Relaxed surfaces of LaReOsSi2 (I-4m2)

Miller indices refer to the conventional cell with roughly a = 4.2 Å, c = 10.2 Å. A slab's termination, or an adsorbate's site, needn't be the most stable one. Unless it was free, the lattice is the bulk crystal's, which may come from another functional.

A (001) slab (6 La, 6 Os, 6 Re and 12 Si atoms), relaxed in r2SCAN:
30
Lattice="6.0048 0 0 0 6.0048 0 0 0 30.7789" pbc="T T F"
La 0 0 8.169
Si 3.002 0 9.231
Si 0 3.002 9.236
Re 1.535 1.533 10.341
Re 4.47 4.472 10.341
Os 4.481 1.522 10.367
Os 1.524 4.483 10.367
Si 0 0 11.482
Si 3.002 3.002 11.554
La 3.002 0 12.844
La 0 3.002 12.829
Si 0 0 14.211
Si 3.002 3.002 14.264
Os 1.49 1.501 15.389
Re 4.519 1.501 15.389
Re 1.485 4.504 15.389
Os 4.515 4.504 15.389
Si 3.002 0 16.515
Si 0 3.002 16.568
La 0 0 17.95
La 3.002 3.002 17.935
Si 3.002 0 19.225
Si 0 3.002 19.297
Re 1.535 1.469 20.438
Os 4.481 1.48 20.412
Os 1.524 4.524 20.412
Re 4.47 4.535 20.438
Si 0 0 21.543
Si 3.002 3.002 21.548
La 0 3.002 22.61

A (001) slab (3 La, 3 Os, 3 Re and 6 Si atoms), relaxed in r2SCAN with the first 5 atoms held:
15
Lattice="4.2461 0 0 0 4.2461 0 0 0 29.4027" pbc="T T F"
La 2.123 2.123 12.866
Si 0 0 14.243
Re 2.123 0 15.389
Os 0 2.123 15.389
Si 2.123 2.123 16.536
La 0 0 8.102
Si 2.123 2.123 9.122
Os 2.123 0 10.312
Re 0 2.123 10.304
Si 0 0 11.471
La 0 0 17.959
Si 2.123 2.123 19.294
Os 2.123 0 20.405
Re 0 2.123 20.487
Si 0 0 21.471
